Relaxed structures from a DFT study of gaseous As(OH); name: hydroxoarsenic

They can include metastable forms and fragments. An ion may have rearranged or come apart. Learned potentials proposed many of the starting structures.

The neutral form of As(OH) (1 As, 1 H and 1 O atoms, triplet), relaxed in ωB97X-D3(BJ):
3
pbc="F F F"
As 0.369 -0.391 1.233
O -0.423 -0.116 -0.338
H 0.054 0.508 -0.895

The cation of As(OH) (1 As, 1 H and 1 O atoms, charge +1, doublet), relaxed in ωB97X-D3(BJ):
3
pbc="F F F"
As 0.259 -0.444 1.22
O -0.345 -0.093 -0.306
H 0.086 0.538 -0.913

The anion of As(OH) (1 As, 1 H and 1 O atoms, charge -1, doublet), relaxed in ωB97X-D3(BJ):
3
pbc="F F F"
As 0.289 1.326 -0.166
O 0.017 -0.422 0.464
H -0.306 -0.905 -0.298
